Relaxed crystal structures

TlGa(SO4)2 (P321), relaxed in r2SCAN:
{"group": "P321", "cell": {"a": 4.943, "c": 8.248}, "sites": [["Tl", "1a", 0, 0, 0], ["Ga", "1b", 0, 0, 0.5], ["S", "2d", "1/3", "2/3", 0.2917], ["O", "2d", "1/3", "2/3", 0.1157], ["O", "6g", 0.1112, 0.7627, 0.3515]]}

Li3GaAl2O6 (Pna21), relaxed in r2SCAN:
{"group": "Pna2_1", "cell": {"a": 15.913, "b": 6.289, "c": 4.926}, "sites": [["Al", "4a", 0.0275, 0.1243, -0.0019], ["Ga", "4a", 0.3606, 0.1265, -0.0006], ["Al", "4a", 0.6923, 0.1278, 0], ["Li", "4a", 0.1392, 0.1223, 0.493], ["Li", "4a", 0.4731, 0.1259, 0.4924], ["Li", "4a", 0.8054, 0.1243, 0.4938], ["O", "4a", 0.1338, 0.146, 0.899], ["O", "4a", 0.4714, 0.1462, 0.8956], ["O", "4a", 0.7982, 0.1393, 0.8954], ["O", "4a", 0.0206, 0.1025, 0.3555], ["O", "4a", 0.3552, 0.1059, 0.3741], ["O", "4a", 0.6887, 0.1145, 0.3585]]}

Li3GaAl2O6 (P43212), relaxed in r2SCAN:
{"group": "P4_32_12", "cell": {"a": 5.205, "c": 18.849}, "sites": [["Ga", "4a", 0.1734, 0.1734, 0], ["Al", "8b", 0.1741, 0.1776, 0.3344], ["Li", "4a", 0.8093, 0.8093, 0], ["Li", "8b", 0.8147, 0.8188, 0.333], ["O", "8b", 0.3194, 0.2977, 0.257], ["O", "8b", 0.34, 0.2921, 0.5908], ["O", "8b", 0.3358, 0.2948, 0.9206]]}
